Relaxed surfaces of Nb12C8Se8K (P-3m1)

Miller indices refer to the conventional cell with roughly a = 6.5 Å, c = 14.3 Å. A slab's termination, or an adsorbate's site, needn't be the most stable one. Unless it was free, the lattice is the bulk crystal's, which may come from another functional.

A (0001) slab with O added as an adsorbate (16 C, 2 K, 24 Nb, 1 O and 16 Se atoms), relaxed in r2SCAN with the first 49 atoms held:
59
Lattice="6.493 0 0 0 11.2461 0 0 0 29.7577" pbc="T T F"
K 0 0.012 6.851
Se 0 1.903 9.321
Se 3.246 1.879 9.298
Se 1.625 4.692 9.307
Se 4.868 4.692 9.307
Se 0 7.493 9.301
Se 3.246 7.487 9.304
Se 1.64 10.294 9.318
Se 4.853 10.294 9.318
Nb 1.63 0.94 11.121
Nb 4.863 0.94 11.121
Nb 0 3.762 11.125
Nb 3.246 3.752 11.119
Nb 1.623 6.562 11.121
Nb 4.87 6.562 11.121
Nb 0 9.362 11.122
Nb 3.246 9.361 11.124
C 0 1.875 12.342
C 3.246 1.873 12.343
C 1.624 4.688 12.35
C 4.869 4.688 12.35
C 0 7.5 12.347
C 3.246 7.497 12.348
C 1.624 10.307 12.341
C 4.869 10.307 12.341
Nb 0 0.001 13.628
Nb 1.623 2.812 13.629
Nb 4.87 2.812 13.629
Nb 0 5.627 13.629
Nb 3.246 5.622 13.629
Nb 1.623 8.435 13.629
Nb 4.87 8.435 13.629
Nb 3.246 11.242 13.629
C 1.622 0.935 14.908
C 4.871 0.935 14.908
C 3.246 3.748 14.916
C 0 3.751 14.914
C 1.623 6.562 14.917
C 4.87 6.562 14.917
C 0 9.372 14.909
C 3.246 9.369 14.911
Nb 0 1.871 16.138
Nb 3.246 1.862 16.133
Nb 1.617 4.683 16.137
Nb 4.876 4.683 16.137
Nb 0 7.509 16.134
Nb 3.246 7.507 16.135
Nb 1.623 10.307 16.137
Nb 4.87 10.307 16.137
Se 4.884 6.545 17.94
Se 1.614 6.564 17.856
Se 1.622 0.94 17.951
Se 4.871 0.94 17.951
Se 3.248 3.743 17.95
Se 6.492 3.742 17.958
Se 3.244 9.393 17.95
Se 6.492 9.379 17.959
O 1.623 6.61 19.544
K 3.641 7.611 20.622

A (0001) slab with O added as an adsorbate (16 C, 2 K, 24 Nb, 1 O and 16 Se atoms), relaxed in r2SCAN with the first 49 atoms held:
59
Lattice="6.493 0 0 0 11.2461 0 0 0 29.7577" pbc="T T F"
K 0 0.012 6.851
Se 0 1.903 9.321
Se 3.246 1.879 9.298
Se 1.625 4.692 9.307
Se 4.868 4.692 9.307
Se 0 7.493 9.301
Se 3.246 7.487 9.304
Se 1.64 10.294 9.318
Se 4.853 10.294 9.318
Nb 1.63 0.94 11.121
Nb 4.863 0.94 11.121
Nb 0 3.762 11.125
Nb 3.246 3.752 11.119
Nb 1.623 6.562 11.121
Nb 4.87 6.562 11.121
Nb 0 9.362 11.122
Nb 3.246 9.361 11.124
C 0 1.875 12.342
C 3.246 1.873 12.343
C 1.624 4.688 12.35
C 4.869 4.688 12.35
C 0 7.5 12.347
C 3.246 7.497 12.348
C 1.624 10.307 12.341
C 4.869 10.307 12.341
Nb 0 0.001 13.628
Nb 1.623 2.812 13.629
Nb 4.87 2.812 13.629
Nb 0 5.627 13.629
Nb 3.246 5.622 13.629
Nb 1.623 8.435 13.629
Nb 4.87 8.435 13.629
Nb 3.246 11.242 13.629
C 1.622 0.935 14.908
C 4.871 0.935 14.908
C 3.246 3.748 14.916
C 0 3.751 14.914
C 1.623 6.562 14.917
C 4.87 6.562 14.917
C 0 9.372 14.909
C 3.246 9.369 14.911
Nb 0 1.871 16.138
Nb 3.246 1.862 16.133
Nb 1.617 4.683 16.137
Nb 4.876 4.683 16.137
Nb 0 7.509 16.134
Nb 3.246 7.507 16.135
Nb 1.623 10.307 16.137
Nb 4.87 10.307 16.137
Se 3.246 3.707 17.921
Se 0 3.773 17.888
Se 1.62 6.573 17.95
Se 4.873 6.573 17.95
Se 1.623 0.93 17.955
Se 4.87 0.93 17.955
Se 0 9.379 17.953
Se 3.246 9.378 17.954
O 0 3.935 19.564
K 3.246 5.24 20.517

A (0001) slab (16 C, 2 K, 24 Nb and 16 Se atoms), relaxed in r2SCAN with the first 49 atoms held:
58
Lattice="6.493 0 0 0 11.2461 0 0 0 29.7577" pbc="T T F"
K 0 0.012 6.851
Se 0 1.903 9.321
Se 3.246 1.879 9.298
Se 1.625 4.692 9.307
Se 4.868 4.692 9.307
Se 0 7.493 9.301
Se 3.246 7.487 9.304
Se 1.64 10.294 9.318
Se 4.853 10.294 9.318
Nb 1.63 0.94 11.121
Nb 4.863 0.94 11.121
Nb 0 3.762 11.125
Nb 3.246 3.752 11.119
Nb 1.623 6.562 11.121
Nb 4.87 6.562 11.121
Nb 0 9.362 11.122
Nb 3.246 9.361 11.124
C 0 1.875 12.342
C 3.246 1.873 12.343
C 1.624 4.688 12.35
C 4.869 4.688 12.35
C 0 7.5 12.347
C 3.246 7.497 12.348
C 1.624 10.307 12.341
C 4.869 10.307 12.341
Nb 0 0.001 13.628
Nb 1.623 2.812 13.629
Nb 4.87 2.812 13.629
Nb 0 5.627 13.629
Nb 3.246 5.622 13.629
Nb 1.623 8.435 13.629
Nb 4.87 8.435 13.629
Nb 3.246 11.242 13.629
C 1.622 0.935 14.908
C 4.871 0.935 14.908
C 3.246 3.748 14.916
C 0 3.751 14.914
C 1.623 6.562 14.917
C 4.87 6.562 14.917
C 0 9.372 14.909
C 3.246 9.369 14.911
Nb 0 1.871 16.138
Nb 3.246 1.862 16.133
Nb 1.617 4.683 16.137
Nb 4.876 4.683 16.137
Nb 0 7.509 16.134
Nb 3.246 7.507 16.135
Nb 1.623 10.307 16.137
Nb 4.87 10.307 16.137
Se 3.246 3.722 17.936
Se 1.606 6.577 17.939
Se 4.887 6.577 17.939
Se 1.622 0.932 17.951
Se 4.871 0.932 17.951
Se 0 3.746 17.959
Se 0 9.384 17.953
Se 3.246 9.378 17.956
K 3.246 5.617 20.405

A (0001) slab (16 C, 2 K, 24 Nb and 16 Se atoms), relaxed in HSE06+D4 with the first 49 atoms held:
58
Lattice="6.493 0 0 0 11.2461 0 0 0 29.7577" pbc="T T F"
K 0 0.012 6.851
Se 0 1.903 9.321
Se 3.246 1.879 9.298
Se 1.625 4.692 9.307
Se 4.868 4.692 9.307
Se 0 7.493 9.301
Se 3.246 7.487 9.304
Se 1.64 10.294 9.318
Se 4.853 10.294 9.318
Nb 1.63 0.94 11.121
Nb 4.863 0.94 11.121
Nb 0 3.762 11.125
Nb 3.246 3.752 11.119
Nb 1.623 6.562 11.121
Nb 4.87 6.562 11.121
Nb 0 9.362 11.122
Nb 3.246 9.361 11.124
C 0 1.875 12.342
C 3.246 1.873 12.343
C 1.624 4.688 12.35
C 4.869 4.688 12.35
C 0 7.5 12.347
C 3.246 7.497 12.348
C 1.624 10.307 12.341
C 4.869 10.307 12.341
Nb 0 0.001 13.628
Nb 1.623 2.812 13.629
Nb 4.87 2.812 13.629
Nb 0 5.627 13.629
Nb 3.246 5.622 13.629
Nb 1.623 8.435 13.629
Nb 4.87 8.435 13.629
Nb 3.246 11.242 13.629
C 1.622 0.935 14.908
C 4.871 0.935 14.908
C 3.246 3.748 14.916
C 0 3.751 14.914
C 1.623 6.562 14.917
C 4.87 6.562 14.917
C 0 9.372 14.909
C 3.246 9.369 14.911
Nb 0 1.871 16.138
Nb 3.246 1.862 16.133
Nb 1.617 4.683 16.137
Nb 4.876 4.683 16.137
Nb 0 7.509 16.134
Nb 3.246 7.507 16.135
Nb 1.623 10.307 16.137
Nb 4.87 10.307 16.137
Se 1.622 0.932 17.922
Se 4.871 0.932 17.922
Se 0 3.745 17.929
Se 3.246 3.722 17.906
Se 1.607 6.575 17.91
Se 4.886 6.575 17.91
Se 0 9.382 17.924
Se 3.246 9.377 17.926
K 3.246 5.612 20.366

A (0001) slab with O added as an adsorbate (16 C, 2 K, 24 Nb, 1 O and 16 Se atoms), relaxed in HSE06+D4 with the first 49 atoms held:
59
Lattice="6.493 0 0 0 11.2461 0 0 0 29.7577" pbc="T T F"
K 0 0.012 6.851
Se 0 1.903 9.321
Se 3.246 1.879 9.298
Se 1.625 4.692 9.307
Se 4.868 4.692 9.307
Se 0 7.493 9.301
Se 3.246 7.487 9.304
Se 1.64 10.294 9.318
Se 4.853 10.294 9.318
Nb 1.63 0.94 11.121
Nb 4.863 0.94 11.121
Nb 0 3.762 11.125
Nb 3.246 3.752 11.119
Nb 1.623 6.562 11.121
Nb 4.87 6.562 11.121
Nb 0 9.362 11.122
Nb 3.246 9.361 11.124
C 0 1.875 12.342
C 3.246 1.873 12.343
C 1.624 4.688 12.35
C 4.869 4.688 12.35
C 0 7.5 12.347
C 3.246 7.497 12.348
C 1.624 10.307 12.341
C 4.869 10.307 12.341
Nb 0 0.001 13.628
Nb 1.623 2.812 13.629
Nb 4.87 2.812 13.629
Nb 0 5.627 13.629
Nb 3.246 5.622 13.629
Nb 1.623 8.435 13.629
Nb 4.87 8.435 13.629
Nb 3.246 11.242 13.629
C 1.622 0.935 14.908
C 4.871 0.935 14.908
C 3.246 3.748 14.916
C 0 3.751 14.914
C 1.623 6.562 14.917
C 4.87 6.562 14.917
C 0 9.372 14.909
C 3.246 9.369 14.911
Nb 0 1.871 16.138
Nb 3.246 1.862 16.133
Nb 1.617 4.683 16.137
Nb 4.876 4.683 16.137
Nb 0 7.509 16.134
Nb 3.246 7.507 16.135
Nb 1.623 10.307 16.137
Nb 4.87 10.307 16.137
Se 1.623 0.93 17.926
Se 4.87 0.93 17.926
Se 3.246 3.709 17.891
Se 0 3.772 17.856
Se 1.62 6.572 17.92
Se 4.873 6.572 17.92
Se 0 9.378 17.926
Se 3.246 9.376 17.926
O 0 3.93 19.522
K 3.246 5.238 20.478
